Relaxed structures from a DFT study of the gas-phase insertion MoOF4 + SiH2 → MoO(SiH2F)F3

They can include metastable forms and fragments. Learned potentials proposed many of the starting structures.

A free molecule (4 F, 2 H, 1 Mo, 1 O and 1 Si atoms, singlet), relaxed in ωB97X-D3(BJ):
9
pbc="F F F"
Mo 0.992 0.633 0.305
F 1.231 0.635 -1.52
F 2.676 -0.055 0.663
F 0.316 -0.302 1.779
F -1.607 -0.249 -1.833
Si -1.13 -0.588 -0.346
H -2.203 -0.216 0.597
H -0.747 -2.017 -0.275
O 0.472 2.159 0.63
